Orthorhombic BaCaBeN2 from first principles

This crystal was derived from Sr2BeN2 (I4/mmm; itself a constructed crystal) by replacing Sr by Ba, then replacing 50% of the Ba by Ca in an ordered pattern.

Method
Our DFT code relaxed the cell in HSE06, with our DFT code's soft PAW datasets, plane waves to 420 eV, Gaussian smearing of 0.02 eV. That geometry also served for the hybrid DSH+SOC (our DFT code). A copy was also relaxed with r2SCAN (our DFT code) and the machine-learned potential PET-OMAD-S.

Computing times, on virtual CPUs of a shared AMD EPYC server
Method | k-points | One run
HSE06 (our DFT code) | 5×5×5 | 57 s on 2 CPUs
r2SCAN (our DFT code) | 5×5×5 | 32 s on 1 CPU
LAK (VASP) | 5×5×5 | not given
MVS (VASP) | 5×5×5 | not given
DSH+SOC (our DFT code) | 3×3×3 | 4.5 min on 2 CPUs
PET-OMAD-S | n/a | under 1 s on 1 CPU
One run is the wall time to compute the 10-atom cell from scratch, at fixed geometry with those k-points, plus any analysis of its bands, orbitals and charges, which differs between methods. One run of DSH+SOC (our DFT code) leaves out the run for its permittivity.

A machine-learned potential finds that this structure, once disturbed, distorts and gains at least 13 meV per atom. DSH is the doubly screened hybrid on PBE, with full exact exchange at short range, a share 1/ε∞ at long range, and a range that follows from the valence electrons' density. By the cell's electronic permittivity in r2SCAN, 1/ε∞ is 18.1%.

Structure
The crystal is orthorhombic, Cmcm (No. 63), with a = 5.554 Å, b = 11.914 Å, c = 5.303 Å. Its sites are Be 4c (0, 0.2304, 3/4); N 4c (0, 0.1011, 3/4), 4c (0, 0.6418, 1/4); Ca 4c (0, 0.0945, 1/4); Ba 4c (0, 0.4038, 1/4). Ba has 5 N at 2.71 to 2.84 Å.

Properties
Band gap (eV): HSE06 gives 1.92, r2SCAN gives 1.42, DSH+SOC gives 2.37
Formation energy (eV/atom): HSE06 gives −0.750, r2SCAN gives −0.917, PET-OMAD-S gives −0.823
Volume per atom (Å³): HSE06 gives 17.55, r2SCAN gives 17.63, PET-OMAD-S gives 17.28
Harmonic-mean electron mass (m_e): r2SCAN gives 0.338
Harmonic-mean hole mass (m_e): r2SCAN gives 0.70

In HSE06 the gap is direct in this ordered cell.

Stability
At 0 K, HSE06 finds it unstable, with imaginary vibration at the zone centre (down to 120i cm⁻¹).